Relaxed structures: Fm-3m Fe3Si(100) on Fm-3m Cu(100)

2 cells of Fe3Si(100) on 5 of Cu(100), with [010] along [01-3]; the film is strained by +0.6% and +0.6% in the plane and −0.7% along its normal. The learned potential PET-MAD placed the film on the substrate, for up to three pairs of terminations. DFT then relaxed up to 6 Å on each side of the interface, with the rest of the substrate held and the rest of the film rigid, and the same atoms of each slab alone.

The interface (35 Cu, 30 Fe and 10 Si atoms), relaxed in r2SCAN+rVV10:
75
Lattice="2.5239 5.0479 0 -5.0479 2.5239 0 0 0 38.4" pbc="T T F"
Cu -2.524 2.523 6.693
Cu 0 2.523 6.693
Cu -2.524 5.047 6.693
Cu 0 5.047 6.693
Cu -2.524 7.57 6.693
Cu -1.263 1.261 8.411
Cu -3.787 3.784 8.411
Cu -1.263 3.784 8.411
Cu 1.261 3.784 8.411
Cu -1.263 6.308 8.411
Cu 0.001 0.001 10.188
Cu -2.523 2.525 10.188
Cu 0.001 2.525 10.188
Cu -2.523 5.049 10.188
Cu 0.001 5.049 10.188
Cu -1.262 1.262 11.942
Cu -3.786 3.786 11.942
Cu -1.262 3.786 11.942
Cu 1.262 3.786 11.942
Cu -1.262 6.31 11.942
Cu -5.023 2.524 13.717
Cu -2.526 2.494 13.712
Cu -0.025 5.05 13.715
Cu -2.521 5.079 13.713
Cu -0.002 2.523 13.754
Cu -3.71 3.745 15.442
Cu -1.337 3.822 15.448
Cu -1.317 1.19 15.469
Cu 1.305 3.862 15.457
Cu -1.253 6.31 15.704
Cu 0.006 2.51 16.856
Cu -4.456 2.865 17.583
Cu -0.53 4.673 17.57
Cu -2.881 5.576 17.589
Cu -2.083 1.9 17.709
Fe 0.064 2.51 19.229
Fe -2.512 3.782 19.232
Fe 1.294 4.967 19.222
Fe -1.271 6.264 19.326
Fe -1.86 1.858 20.726
Si -4.403 3.118 20.817
Si -0.599 4.386 20.818
Fe -3.132 5.638 20.791
Fe 0.015 2.485 22.132
Fe -2.497 3.738 22.136
Fe 1.284 5.02 22.143
Fe -1.227 6.278 22.146
Si -1.863 1.857 23.539
Fe -4.393 3.122 23.534
Fe -0.607 4.377 23.533
Si -3.134 5.641 23.533
Fe 0.024 2.488 24.924
Fe -2.5 3.75 24.924
Fe 1.286 5.012 24.924
Fe -1.238 6.274 24.924
Fe -1.869 1.857 26.317
Si -4.393 3.119 26.317
Si -0.607 4.381 26.317
Fe -3.131 5.643 26.317
Fe 0.024 2.488 27.709
Fe -2.5 3.75 27.709
Fe 1.286 5.012 27.709
Fe -1.238 6.274 27.709
Si -1.869 1.857 29.101
Fe -4.393 3.119 29.101
Fe -0.607 4.381 29.101
Si -3.131 5.643 29.101
Fe 0.024 2.488 30.494
Fe -2.5 3.75 30.494
Fe 1.286 5.012 30.494
Fe -1.238 6.274 30.494
Fe -1.869 1.857 31.886
Si -4.393 3.119 31.886
Si -0.607 4.381 31.886
Fe -3.131 5.643 31.886

The strained slab of Fm-3m Fe3Si(100) alone (30 Fe and 10 Si atoms), relaxed in r2SCAN+rVV10:
40
Lattice="2.5239 5.0479 0 -5.0479 2.5239 0 0 0 25.6" pbc="T T F"
Fe 0.023 2.525 6.45
Fe -2.527 3.735 6.45
Fe 1.259 4.997 6.45
Fe -1.239 6.311 6.45
Fe -1.879 1.865 7.934
Fe -3.141 5.651 7.934
Si -4.417 3.135 7.978
Si -0.631 4.396 7.978
Fe 0.01 2.501 9.325
Fe -2.516 3.759 9.325
Fe 1.27 5.021 9.325
Fe -1.252 6.287 9.325
Si -1.884 1.868 10.722
Fe -4.409 3.131 10.717
Fe -0.623 4.393 10.717
Si -3.146 5.654 10.722
Fe 0.008 2.5 12.104
Fe -2.516 3.761 12.104
Fe 1.27 5.024 12.104
Fe -1.254 6.285 12.104
Fe -1.885 1.869 13.496
Si -4.409 3.13 13.496
Si -0.623 4.393 13.496
Fe -3.147 5.654 13.496
Fe 0.008 2.5 14.889
Fe -2.516 3.761 14.889
Fe 1.27 5.024 14.889
Fe -1.254 6.285 14.889
Si -1.885 1.869 16.281
Fe -4.409 3.13 16.281
Fe -0.623 4.393 16.281
Si -3.147 5.654 16.281
Fe 0.008 2.5 17.674
Fe -2.516 3.761 17.674
Fe 1.27 5.024 17.674
Fe -1.254 6.285 17.674
Fe -1.885 1.869 19.066
Si -4.409 3.13 19.066
Si -0.623 4.393 19.066
Fe -3.147 5.654 19.066

The interface (35 Cu, 30 Fe and 10 Si atoms), relaxed in r2SCAN+rVV10:
75
Lattice="2.5239 5.0479 0 -5.0479 2.5239 0 0 0 38.4" pbc="T T F"
Cu -2.524 2.523 6.651
Cu 0 2.523 6.651
Cu -2.524 5.047 6.651
Cu 0 5.047 6.651
Cu -2.524 7.57 6.651
Cu -1.263 1.261 8.369
Cu -3.787 3.784 8.369
Cu -1.263 3.784 8.369
Cu 1.261 3.784 8.369
Cu -1.263 6.308 8.369
Cu 0.001 0.001 10.147
Cu -2.523 2.525 10.147
Cu 0.001 2.525 10.147
Cu -2.523 5.049 10.147
Cu 0.001 5.049 10.147
Cu -1.262 1.262 11.9
Cu -3.786 3.786 11.9
Cu -1.262 3.786 11.9
Cu 1.262 3.786 11.9
Cu -1.262 6.31 11.9
Cu -2.524 2.524 13.699
Cu -0.003 2.54 13.667
Cu -2.541 5.046 13.667
Cu 0.016 5.05 13.666
Cu -2.522 7.555 13.666
Cu -1.221 1.213 15.421
Cu -3.828 3.832 15.421
Cu -1.215 3.828 15.421
Cu -1.311 6.269 15.422
Cu 1.261 3.786 15.543
Cu -2.523 2.524 16.907
Cu -4.957 2.49 17.315
Cu -0.091 2.555 17.307
Cu -2.56 4.957 17.31
Cu 0.029 5.139 17.311
Fe -2.537 2.53 19.249
Fe 1.251 3.788 19.182
Si -0.013 1.267 19.294
Si -1.273 5.053 19.294
Fe -0.64 3.157 20.585
Fe -3.164 4.425 20.585
Fe 0.616 5.68 20.584
Fe -1.909 6.948 20.584
Fe -0.012 1.266 22.006
Si -2.536 2.528 21.999
Si 1.25 3.791 21.994
Fe -1.274 5.053 22.005
Fe -0.643 3.16 23.388
Fe -3.168 4.421 23.388
Fe 0.619 5.684 23.388
Fe -1.905 6.945 23.388
Si -0.012 1.267 24.773
Fe -2.536 2.529 24.773
Fe 1.25 3.791 24.773
Si -1.274 5.053 24.773
Fe -0.643 3.16 26.165
Fe -3.167 4.422 26.165
Fe 0.619 5.684 26.165
Fe -1.905 6.946 26.165
Fe -0.012 1.267 27.558
Si -2.536 2.529 27.558
Si 1.25 3.791 27.558
Fe -1.274 5.053 27.558
Fe -0.643 3.16 28.95
Fe -3.167 4.422 28.95
Fe 0.619 5.684 28.95
Fe -1.905 6.946 28.95
Si -0.012 1.267 30.343
Fe -2.536 2.529 30.343
Fe 1.25 3.791 30.343
Si -1.274 5.053 30.343
Fe -0.643 3.16 31.735
Fe -3.167 4.422 31.735
Fe 0.619 5.684 31.735
Fe -1.905 6.946 31.735

The strained slab of Fm-3m Fe3Si(100) alone (30 Fe and 10 Si atoms), relaxed in r2SCAN+rVV10:
40
Lattice="2.5239 5.0479 0 -5.0479 2.5239 0 0 0 25.6" pbc="T T F"
Si -0.013 1.267 6.647
Fe -2.537 2.529 6.578
Fe 1.249 3.791 6.578
Si -1.275 5.053 6.647
Fe -0.644 3.16 7.895
Fe -3.168 4.422 7.895
Fe 0.618 5.684 7.895
Fe -1.906 6.946 7.895
Fe -0.013 1.267 9.329
Si -2.537 2.529 9.323
Si 1.249 3.791 9.323
Fe -1.275 5.053 9.329
Fe -0.644 3.16 10.714
Fe -3.168 4.422 10.714
Fe 0.618 5.684 10.714
Fe -1.906 6.946 10.714
Si -0.013 1.267 12.104
Fe -2.537 2.529 12.104
Fe 1.249 3.791 12.104
Si -1.275 5.053 12.104
Fe -0.644 3.16 13.496
Fe -3.168 4.422 13.496
Fe 0.618 5.684 13.496
Fe -1.906 6.946 13.496
Fe -0.013 1.267 14.889
Si -2.537 2.529 14.889
Si 1.249 3.791 14.889
Fe -1.275 5.053 14.889
Fe -0.644 3.16 16.281
Fe -3.168 4.422 16.281
Fe 0.618 5.684 16.281
Fe -1.906 6.946 16.281
Si -0.013 1.267 17.674
Fe -2.537 2.529 17.674
Fe 1.249 3.791 17.674
Si -1.275 5.053 17.674
Fe -0.644 3.16 19.066
Fe -3.168 4.422 19.066
Fe 0.618 5.684 19.066
Fe -1.906 6.946 19.066
